Relaxed structures from a DFT study of the gas-phase insertion Ti(CH3)Cl3 + SiH2 → Ti(SiH2CH3)Cl3

They can include metastable forms and fragments. Learned potentials proposed many of the starting structures.

A free molecule (1 C, 3 Cl, 5 H, 1 Si and 1 Ti atoms, singlet), relaxed in ωB97X-D3(BJ):
11
pbc="F F F"
Ti -1.303 -1.47 0.178
C 1.514 0.765 0.192
H 2.094 -0.039 -0.286
H 1.561 0.624 1.282
H 1.986 1.729 -0.055
Si -0.259 0.736 -0.399
H -1.08 1.79 0.257
H -0.356 0.889 -1.875
Cl 0.112 -2.669 -0.961
Cl -1.001 -1.286 2.325
Cl -3.268 -1.069 -0.658
